Relaxed structures from a DFT study of O at the coherent interface of Rh(111) with Ru(0001)

They can include metastable forms and reference structures, such as a clean host or a free molecule. Learned potentials proposed many of the starting structures, and made any amorphous part.

A slab (ORh84Ru48), relaxed in r2SCAN with the first 24 atoms held:
133
Lattice="8.0618 4.6545 0 -8.0618 4.6545 0 0 0 34.64" pbc="T T F"
Ru -0.002 0.003 12.831
Ru -4.033 2.33 12.831
Ru -1.346 2.33 12.831
Ru 1.341 2.33 12.831
Ru 4.029 2.33 12.831
Ru -5.377 4.657 12.831
Ru -2.689 4.657 12.831
Ru -0.002 4.657 12.831
Ru 2.685 4.657 12.831
Ru 5.372 4.657 12.831
Ru -1.346 6.984 12.831
Ru 1.341 6.984 12.831
Rh -2.69 1.555 14.995
Rh -0.002 1.554 14.995
Rh 2.685 1.555 14.995
Rh -6.721 3.882 14.995
Rh -4.033 3.881 14.995
Rh -1.346 3.881 14.995
Rh 1.341 3.881 14.995
Rh 4.029 3.881 14.995
Rh 6.716 3.882 14.995
Rh -2.689 6.209 14.995
Rh -0.002 6.209 14.995
Rh 2.685 6.209 14.995
O -0.002 0.003 5.324
Ru -0.001 1.647 6.435
Ru -6.639 3.836 6.435
Ru 6.636 3.835 6.435
Ru -2.742 1.586 6.521
Ru 2.74 1.585 6.521
Ru -4.057 3.869 6.502
Ru -1.322 3.866 6.501
Ru 1.318 3.867 6.502
Ru 4.054 3.867 6.502
Ru -0.001 6.147 6.521
Ru -2.689 6.237 6.502
Ru 2.684 6.237 6.501
Ru 5.381 4.647 8.55
Ru -1.35 6.997 8.55
Ru -0.002 0.003 8.617
Ru -4.038 2.333 8.573
Ru -1.333 2.328 8.551
Ru 1.329 2.327 8.551
Ru 4.035 2.333 8.573
Ru -5.386 4.648 8.551
Ru -2.689 4.657 8.57
Ru -0.002 4.651 8.573
Ru 2.685 4.657 8.57
Ru 1.346 6.997 8.551
Ru -2.691 1.553 10.724
Ru -0.004 1.554 10.715
Ru 2.684 1.554 10.723
Ru -6.721 3.88 10.715
Ru -4.039 3.884 10.708
Ru -1.348 3.875 10.709
Ru 1.341 3.875 10.708
Ru 4.032 3.884 10.709
Ru 6.714 3.88 10.715
Ru -2.686 6.21 10.709
Ru -0.004 6.208 10.724
Ru 2.679 6.21 10.709
Rh -1.345 0.78 17.226
Rh 1.343 0.78 17.226
Rh -5.375 3.107 17.224
Rh -2.688 3.107 17.224
Rh -0.001 3.108 17.224
Rh 2.686 3.107 17.225
Rh 5.373 3.107 17.224
Rh -4.032 5.434 17.225
Rh -1.345 5.434 17.225
Rh 1.343 5.435 17.224
Rh 4.03 5.434 17.225
Rh -0.001 7.761 17.226
Rh -0.001 0.004 19.418
Rh -4.032 2.331 19.419
Rh -1.345 2.332 19.418
Rh 1.342 2.332 19.418
Rh 4.029 2.331 19.419
Rh -5.376 4.659 19.418
Rh -2.689 4.659 19.417
Rh -0.001 4.659 19.419
Rh 2.686 4.659 19.417
Rh 5.373 4.659 19.418
Rh -1.345 6.986 19.418
Rh 1.342 6.986 19.418
Rh -2.688 1.556 21.613
Rh -0.001 1.556 21.612
Rh 2.686 1.556 21.613
Rh -6.719 3.883 21.612
Rh -4.032 3.883 21.613
Rh -1.345 3.883 21.612
Rh 1.342 3.883 21.613
Rh 4.03 3.883 21.613
Rh 6.717 3.883 21.612
Rh -2.688 6.211 21.613
Rh -0.001 6.211 21.613
Rh 2.686 6.211 21.612
Rh -1.345 0.781 23.818
Rh 1.342 0.781 23.817
Rh -5.376 3.108 23.818
Rh -2.689 3.108 23.818
Rh -0.002 3.108 23.818
Rh 2.686 3.108 23.818
Rh 5.373 3.108 23.818
Rh -4.032 5.435 23.818
Rh -1.345 5.435 23.818
Rh 1.342 5.435 23.818
Rh 4.029 5.435 23.818
Rh -0.002 7.762 23.818
Rh 0 0.006 25.996
Rh -4.031 2.333 25.996
Rh -1.344 2.333 25.996
Rh 1.343 2.333 25.996
Rh 4.031 2.333 25.996
Rh -5.375 4.66 25.996
Rh -2.688 4.66 25.996
Rh 0 4.66 25.996
Rh 2.687 4.66 25.996
Rh 5.374 4.66 25.996
Rh -1.344 6.988 25.996
Rh 1.343 6.988 25.996
Rh -2.69 1.556 28.149
Rh -0.003 1.556 28.149
Rh 2.684 1.556 28.149
Rh -6.721 3.883 28.149
Rh -4.034 3.883 28.149
Rh -1.347 3.883 28.149
Rh 1.341 3.883 28.149
Rh 4.028 3.883 28.149
Rh 6.715 3.883 28.149
Rh -2.69 6.21 28.149
Rh -0.003 6.21 28.149
Rh 2.684 6.21 28.149

A slab (ORh84Ru48), relaxed in r2SCAN with the first 24 atoms held:
133
Lattice="8.0618 4.6545 0 -8.0618 4.6545 0 0 0 34.64" pbc="T T F"
Ru -0.002 0.003 12.831
Ru -4.033 2.33 12.831
Ru -1.346 2.33 12.831
Ru 1.341 2.33 12.831
Ru 4.029 2.33 12.831
Ru -5.377 4.657 12.831
Ru -2.689 4.657 12.831
Ru -0.002 4.657 12.831
Ru 2.685 4.657 12.831
Ru 5.372 4.657 12.831
Ru -1.346 6.984 12.831
Ru 1.341 6.984 12.831
Rh -2.69 1.555 14.995
Rh -0.002 1.554 14.995
Rh 2.685 1.555 14.995
Rh -6.721 3.882 14.995
Rh -4.033 3.881 14.995
Rh -1.346 3.881 14.995
Rh 1.341 3.881 14.995
Rh 4.029 3.881 14.995
Rh 6.716 3.882 14.995
Rh -2.689 6.209 14.995
Rh -0.002 6.209 14.995
Rh 2.685 6.209 14.995
O 1.345 0.78 5.125
Ru 0.005 1.548 6.425
Ru 2.682 1.552 6.426
Ru -6.722 3.891 6.425
Ru -2.665 1.555 6.517
Ru -3.981 3.85 6.501
Ru -1.335 3.863 6.516
Ru 1.34 3.942 6.501
Ru 4.018 3.863 6.517
Ru 6.664 3.851 6.502
Ru -2.711 6.209 6.517
Ru 0.011 6.229 6.517
Ru 2.675 6.227 6.516
Ru -4.034 2.329 8.566
Ru -1.353 2.334 8.588
Ru 1.342 2.333 8.56
Ru 4.037 2.335 8.588
Ru -5.374 4.656 8.56
Ru -2.69 4.659 8.565
Ru -0.003 4.657 8.566
Ru 2.686 4.656 8.565
Ru 5.373 4.659 8.566
Ru 8.056 4.655 8.56
Ru -1.344 6.984 8.566
Ru 1.342 6.976 8.588
Ru -0.004 1.554 10.699
Ru 2.685 1.554 10.699
Ru -6.721 3.88 10.699
Ru -4.035 3.881 10.714
Ru -1.345 3.883 10.72
Ru 1.34 3.88 10.714
Ru 4.026 3.883 10.72
Ru 6.714 3.88 10.714
Ru -2.689 6.205 10.72
Ru -0.006 6.209 10.72
Ru 2.687 6.208 10.72
Ru 5.371 6.205 10.72
Rh 1.339 0.776 17.226
Rh -2.691 3.103 17.225
Rh -0.005 3.104 17.224
Rh 2.682 3.104 17.224
Rh 5.369 3.103 17.226
Rh -4.035 5.43 17.224
Rh -1.348 5.431 17.225
Rh 1.339 5.431 17.225
Rh 4.026 5.431 17.225
Rh 6.713 5.43 17.224
Rh -0.005 7.758 17.224
Rh 2.683 7.758 17.224
Rh -1.352 2.325 19.417
Rh 1.336 2.326 19.418
Rh 4.023 2.325 19.417
Rh -5.382 4.652 19.418
Rh -2.695 4.653 19.418
Rh -0.008 4.653 19.418
Rh 2.68 4.653 19.418
Rh 5.367 4.653 19.418
Rh 8.054 4.653 19.418
Rh -1.351 6.98 19.418
Rh 1.336 6.98 19.417
Rh 4.023 6.98 19.418
Rh -0.01 1.548 21.612
Rh 2.678 1.548 21.611
Rh -4.04 3.875 21.612
Rh -1.353 3.875 21.612
Rh 1.334 3.876 21.612
Rh 4.021 3.875 21.612
Rh 6.708 3.875 21.612
Rh -2.697 6.203 21.612
Rh -0.01 6.203 21.612
Rh 2.678 6.203 21.612
Rh 5.365 6.203 21.612
Rh 1.334 8.53 21.611
Rh 1.332 0.771 23.818
Rh -2.699 3.098 23.817
Rh -0.012 3.098 23.817
Rh 2.675 3.098 23.817
Rh 5.363 3.098 23.817
Rh -4.043 5.425 23.817
Rh -1.356 5.425 23.817
Rh 1.332 5.425 23.817
Rh 4.019 5.425 23.817
Rh 6.706 5.425 23.817
Rh -0.012 7.753 23.817
Rh 2.675 7.753 23.817
Rh -1.355 2.322 25.995
Rh 1.332 2.322 25.995
Rh 4.019 2.322 25.995
Rh -5.386 4.649 25.995
Rh -2.699 4.649 25.995
Rh -0.012 4.649 25.995
Rh 2.675 4.649 25.995
Rh 5.363 4.649 25.995
Rh 8.05 4.649 25.995
Rh -1.356 6.977 25.995
Rh 1.332 6.977 25.995
Rh 4.019 6.976 25.995
Rh -0.016 1.544 28.148
Rh 2.671 1.544 28.148
Rh -4.047 3.871 28.148
Rh -1.359 3.871 28.148
Rh 1.328 3.871 28.148
Rh 4.015 3.871 28.148
Rh 6.702 3.871 28.148
Rh -2.703 6.198 28.148
Rh -0.016 6.198 28.148
Rh 2.671 6.198 28.148
Rh 5.359 6.198 28.148
Rh 1.328 8.525 28.148

A slab (ORh84Ru48), relaxed in r2SCAN with the first 24 atoms held:
133
Lattice="8.0618 4.6545 0 -8.0618 4.6545 0 0 0 34.64" pbc="T T F"
Ru -0.002 0.003 12.831
Ru -4.033 2.33 12.831
Ru -1.346 2.33 12.831
Ru 1.341 2.33 12.831
Ru 4.029 2.33 12.831
Ru -5.377 4.657 12.831
Ru -2.689 4.657 12.831
Ru -0.002 4.657 12.831
Ru 2.685 4.657 12.831
Ru 5.372 4.657 12.831
Ru -1.346 6.984 12.831
Ru 1.341 6.984 12.831
Rh -2.69 1.555 14.995
Rh -0.002 1.554 14.995
Rh 2.685 1.555 14.995
Rh -6.721 3.882 14.995
Rh -4.033 3.881 14.995
Rh -1.346 3.881 14.995
Rh 1.341 3.881 14.995
Rh 4.029 3.881 14.995
Rh 6.716 3.882 14.995
Rh -2.689 6.209 14.995
Rh -0.002 6.209 14.995
Rh 2.685 6.209 14.995
Ru -2.687 1.555 6.505
Ru 0 1.555 6.505
Ru 2.687 1.555 6.505
Ru -6.718 3.882 6.505
Ru -4.031 3.882 6.505
Ru -1.344 3.882 6.505
Ru 1.343 3.882 6.505
Ru 4.03 3.882 6.505
Ru 6.718 3.882 6.505
Ru -2.688 6.209 6.505
Ru 0 6.21 6.505
Ru 2.687 6.209 6.505
Ru -0.001 0.003 8.565
Ru -4.032 2.33 8.565
Ru -1.345 2.33 8.565
Ru 1.342 2.33 8.565
Ru 4.03 2.33 8.565
Ru -5.376 4.657 8.566
Ru -2.689 4.657 8.565
Ru -0.001 4.657 8.565
Ru 2.686 4.657 8.565
Ru 5.373 4.657 8.565
Ru -1.345 6.985 8.565
Ru 1.342 6.985 8.565
Ru -2.69 1.554 10.711
Ru -0.003 1.554 10.711
Ru 2.685 1.554 10.711
Ru -6.721 3.881 10.712
Ru -4.034 3.881 10.712
Ru -1.346 3.881 10.712
Ru 1.341 3.881 10.712
Ru 4.028 3.881 10.711
Ru 6.715 3.881 10.711
Ru -2.69 6.208 10.712
Ru -0.003 6.208 10.711
Ru 2.684 6.208 10.712
Rh 1.339 0.776 17.223
Rh -2.692 3.103 17.224
Rh -0.005 3.102 17.224
Rh 2.682 3.103 17.225
Rh 5.37 3.103 17.224
Rh -4.036 5.43 17.224
Rh -1.349 5.431 17.224
Rh 1.339 5.43 17.224
Rh 4.026 5.43 17.224
Rh 6.713 5.43 17.223
Rh -0.005 7.758 17.223
Rh 2.682 7.758 17.224
Rh -1.352 2.325 19.419
Rh 1.335 2.325 19.419
Rh 4.022 2.324 19.416
Rh -5.383 4.651 19.419
Rh -2.696 4.652 19.417
Rh -0.009 4.652 19.416
Rh 2.678 4.651 19.417
Rh 5.365 4.651 19.419
Rh 8.053 4.651 19.413
Rh -1.353 6.978 19.419
Rh 1.336 6.978 19.419
Rh 4.022 6.979 19.416
Rh -0.012 1.545 21.611
Rh 2.673 1.545 21.612
Rh -4.043 3.873 21.613
Rh -1.355 3.874 21.613
Rh 1.331 3.873 21.613
Rh 4.02 3.873 21.613
Rh 6.708 3.874 21.61
Rh -2.699 6.201 21.613
Rh -0.012 6.203 21.612
Rh 2.676 6.201 21.613
Rh 5.365 6.199 21.612
Rh 1.331 8.529 21.611
Rh 1.335 0.772 23.814
Rh -2.704 3.099 23.813
Rh -0.015 3.094 23.821
Rh 2.675 3.099 23.813
Rh 5.361 3.096 23.821
Rh -4.041 5.423 23.813
Rh -1.36 5.418 23.814
Rh 1.332 5.419 23.813
Rh 4.012 5.423 23.814
Rh 6.698 5.426 23.815
Rh -0.014 7.743 23.815
Rh 2.672 7.75 23.821
Rh -1.356 2.31 26.001
Rh 1.326 2.309 26.003
Rh 4.021 2.322 25.984
Rh -5.4 4.649 26.003
Rh -2.703 4.647 25.997
Rh -0.014 4.641 25.984
Rh 2.672 4.645 25.997
Rh 5.37 4.649 26.003
Rh 8.046 4.646 25.955
Rh -1.351 6.981 26.003
Rh 1.322 6.981 26.001
Rh 4.012 6.976 25.984
Rh 2.71 1.565 28.138
Rh -1.367 3.862 28.149
Rh -0.018 6.148 28.137
Rh 2.661 6.194 28.149
Rh 5.315 6.22 28.137
Rh -0.02 1.587 28.226
Rh 6.665 3.848 28.224
Rh -4.051 3.876 28.151
Rh 1.331 3.863 28.151
Rh 4.017 3.876 28.151
Rh -2.697 6.195 28.151
Rh 1.364 8.498 28.226
O 8.048 4.647 29.388

A slab (ORh84Ru48), relaxed in r2SCAN with the first 24 atoms held:
133
Lattice="8.0618 4.6545 0 -8.0618 4.6545 0 0 0 34.64" pbc="T T F"
Ru -0.002 0.003 12.831
Ru -4.033 2.33 12.831
Ru -1.346 2.33 12.831
Ru 1.341 2.33 12.831
Ru 4.029 2.33 12.831
Ru -5.377 4.657 12.831
Ru -2.689 4.657 12.831
Ru -0.002 4.657 12.831
Ru 2.685 4.657 12.831
Ru 5.372 4.657 12.831
Ru -1.346 6.984 12.831
Ru 1.341 6.984 12.831
Rh -2.69 1.555 14.995
Rh -0.002 1.554 14.995
Rh 2.685 1.555 14.995
Rh -6.721 3.882 14.995
Rh -4.033 3.881 14.995
Rh -1.346 3.881 14.995
Rh 1.341 3.881 14.995
Rh 4.029 3.881 14.995
Rh 6.716 3.882 14.995
Rh -2.689 6.209 14.995
Rh -0.002 6.209 14.995
Rh 2.685 6.209 14.995
Ru -2.688 1.556 6.505
Ru -0.001 1.556 6.505
Ru 2.686 1.556 6.505
Ru -6.719 3.883 6.505
Ru -4.032 3.883 6.505
Ru -1.345 3.883 6.505
Ru 1.342 3.883 6.505
Ru 4.03 3.883 6.505
Ru 6.717 3.883 6.505
Ru -2.689 6.21 6.505
Ru -0.001 6.21 6.505
Ru 2.686 6.21 6.505
Ru -0.002 0.004 8.565
Ru -4.033 2.331 8.565
Ru -1.345 2.331 8.565
Ru 1.342 2.331 8.565
Ru 4.029 2.331 8.565
Ru -5.376 4.658 8.565
Ru -2.689 4.658 8.565
Ru -0.002 4.658 8.565
Ru 2.685 4.658 8.565
Ru 5.373 4.658 8.565
Ru -1.345 6.985 8.565
Ru 1.342 6.985 8.565
Ru -2.69 1.554 10.712
Ru -0.003 1.554 10.712
Ru 2.684 1.554 10.712
Ru -6.721 3.881 10.712
Ru -4.034 3.881 10.712
Ru -1.347 3.881 10.711
Ru 1.34 3.881 10.711
Ru 4.028 3.881 10.712
Ru 6.715 3.881 10.712
Ru -2.69 6.208 10.712
Ru -0.003 6.209 10.712
Ru 2.684 6.208 10.712
Rh 1.337 0.775 17.226
Rh -2.693 3.102 17.225
Rh -0.006 3.102 17.225
Rh 2.68 3.102 17.225
Rh 5.369 3.101 17.225
Rh -4.037 5.429 17.225
Rh -1.349 5.429 17.226
Rh 1.338 5.429 17.225
Rh 4.025 5.428 17.226
Rh 6.712 5.428 17.225
Rh -0.006 7.756 17.225
Rh 2.681 7.756 17.225
Rh -1.357 2.324 19.417
Rh 1.335 2.322 19.42
Rh -5.383 4.649 19.419
Rh -2.699 4.649 19.419
Rh -0.011 4.649 19.42
Rh 8.053 4.649 19.42
Rh 2.677 4.651 19.42
Rh 5.365 4.651 19.42
Rh -4.041 6.973 19.417
Rh -1.354 6.976 19.42
Rh 1.337 6.979 19.417
Rh 4.021 6.979 19.419
Rh -0.022 1.549 21.603
Rh 2.671 1.544 21.617
Rh -4.044 3.871 21.619
Rh -1.355 3.875 21.617
Rh 1.331 3.871 21.614
Rh 4.018 3.861 21.603
Rh 6.705 3.871 21.614
Rh -2.697 6.198 21.617
Rh -0.005 6.203 21.604
Rh 2.676 6.196 21.617
Rh 5.359 6.196 21.617
Rh 1.329 8.529 21.617
Rh 1.308 0.777 23.808
Rh -2.706 3.094 23.82
Rh -0.023 3.099 23.819
Rh 2.67 3.084 23.82
Rh -4.047 5.418 23.82
Rh -1.341 5.431 23.808
Rh 1.336 5.423 23.82
Rh 4.015 5.398 23.808
Rh 6.694 5.424 23.82
Rh -2.702 7.738 23.819
Rh 2.674 7.749 23.82
Rh -0.009 7.753 23.82
Rh -1.36 2.317 26.028
Rh 1.308 2.339 26.005
Rh 0.011 4.648 26.006
Rh 2.659 4.615 26.007
Rh 5.367 4.616 26.005
Rh 8.015 4.648 26.007
Rh -5.536 4.727 25.984
Rh -2.563 4.725 25.986
Rh 4.014 6.804 25.984
Rh -4.047 6.97 26.028
Rh -1.342 6.992 26.006
Rh 1.327 6.971 26.028
O -4.051 3.866 26.912
Rh -0.018 1.536 28.168
Rh 2.664 1.554 28.206
Rh -1.35 3.86 28.209
Rh 1.325 3.866 28.175
Rh 4.01 3.868 28.168
Rh -2.705 6.207 28.209
Rh -0.024 6.19 28.169
Rh 2.653 6.183 28.21
Rh 5.366 6.182 28.207
Rh -1.363 8.521 28.175
Rh 1.309 8.513 28.21
Rh -4.052 3.864 28.787

A slab (ORh84Ru48), relaxed in r2SCAN with the first 24 atoms held:
133
Lattice="8.0618 4.6545 0 -8.0618 4.6545 0 0 0 34.64" pbc="T T F"
Ru -0.002 0.003 12.831
Ru -4.033 2.33 12.831
Ru -1.346 2.33 12.831
Ru 1.341 2.33 12.831
Ru 4.029 2.33 12.831
Ru -5.377 4.657 12.831
Ru -2.689 4.657 12.831
Ru -0.002 4.657 12.831
Ru 2.685 4.657 12.831
Ru 5.372 4.657 12.831
Ru -1.346 6.984 12.831
Ru 1.341 6.984 12.831
Rh -2.69 1.555 14.995
Rh -0.002 1.554 14.995
Rh 2.685 1.555 14.995
Rh -6.721 3.882 14.995
Rh -4.033 3.881 14.995
Rh -1.346 3.881 14.995
Rh 1.341 3.881 14.995
Rh 4.029 3.881 14.995
Rh 6.716 3.882 14.995
Rh -2.689 6.209 14.995
Rh -0.002 6.209 14.995
Rh 2.685 6.209 14.995
Ru -2.688 1.555 6.505
Ru 0 1.555 6.505
Ru 2.687 1.555 6.505
Ru -6.718 3.882 6.505
Ru -4.031 3.882 6.505
Ru -1.344 3.882 6.505
Ru 1.343 3.882 6.505
Ru 4.031 3.882 6.505
Ru 6.718 3.882 6.505
Ru -2.688 6.21 6.505
Ru 0 6.21 6.505
Ru 2.687 6.21 6.505
Ru -0.001 0.003 8.565
Ru -4.032 2.33 8.565
Ru -1.345 2.33 8.566
Ru 1.342 2.33 8.565
Ru 4.03 2.33 8.566
Ru -5.376 4.658 8.566
Ru -2.689 4.658 8.565
Ru -0.001 4.658 8.565
Ru 2.686 4.658 8.565
Ru 5.373 4.658 8.565
Ru -1.345 6.985 8.565
Ru 1.342 6.985 8.566
Ru -2.69 1.554 10.712
Ru -0.003 1.554 10.711
Ru 2.684 1.554 10.712
Ru -6.721 3.881 10.712
Ru -4.034 3.881 10.712
Ru -1.346 3.881 10.712
Ru 1.341 3.881 10.712
Ru 4.028 3.881 10.711
Ru 6.715 3.881 10.712
Ru -2.69 6.208 10.712
Ru -0.003 6.208 10.712
Ru 2.684 6.208 10.712
Rh -1.344 0.779 17.225
Rh 1.342 0.779 17.222
Rh -5.377 3.107 17.225
Rh -2.689 3.106 17.222
Rh -0.001 3.105 17.225
Rh 2.685 3.105 17.225
Rh 5.372 3.106 17.222
Rh -4.034 5.433 17.225
Rh -1.346 5.433 17.225
Rh 1.342 5.434 17.222
Rh 4.029 5.433 17.225
Rh -0.002 7.762 17.225
Rh -0.005 0.002 19.422
Rh -4.034 2.33 19.415
Rh -1.347 2.33 19.416
Rh 1.34 2.332 19.422
Rh 4.028 2.33 19.416
Rh -5.376 4.656 19.422
Rh -2.69 4.657 19.415
Rh -0.003 4.657 19.415
Rh 2.684 4.657 19.415
Rh 5.371 4.657 19.415
Rh -1.347 6.984 19.415
Rh 1.34 6.984 19.416
Rh -2.688 1.552 21.61
Rh -0.003 1.554 21.615
Rh 2.683 1.554 21.614
Rh -6.722 3.882 21.615
Rh -4.035 3.882 21.611
Rh -1.344 3.88 21.61
Rh 1.34 3.881 21.611
Rh 4.024 3.88 21.61
Rh 6.715 3.882 21.611
Rh -2.694 6.206 21.61
Rh -0.004 6.212 21.61
Rh 2.684 6.212 21.61
Rh -1.351 0.783 23.824
Rh 1.339 0.778 23.818
Rh -2.703 3.112 23.797
Rh -0.011 3.105 23.825
Rh 2.688 3.105 23.823
Rh 5.38 3.111 23.797
Rh -4.033 5.438 23.823
Rh -1.349 5.432 23.813
Rh 1.339 5.42 23.797
Rh 4.026 5.432 23.813
Rh -0.001 7.755 23.824
Rh 2.679 7.755 23.825
Rh -0.004 0.003 25.987
Rh -4.029 2.33 25.988
Rh -1.337 2.323 26.011
Rh 1.339 2.329 25.987
Rh 4.014 2.322 26.012
Rh -5.379 4.657 25.987
Rh -2.689 4.652 25.988
Rh -0.001 4.662 25.988
Rh 2.68 4.662 25.988
Rh 5.367 4.651 25.988
Rh -1.354 6.985 25.988
Rh 1.339 6.997 26.011
Rh -3.986 3.85 28.141
Rh 6.659 3.85 28.142
Rh -1.336 3.878 28.143
Rh 1.337 3.94 28.141
Rh 4.008 3.877 28.145
Rh -2.704 6.195 28.145
Rh -0.013 6.222 28.145
Rh 2.686 6.221 28.143
Rh 5.378 6.195 28.145
Rh -0.033 1.571 28.235
Rh 2.703 1.566 28.234
Rh 1.339 8.503 28.235
O 1.333 0.774 29.428
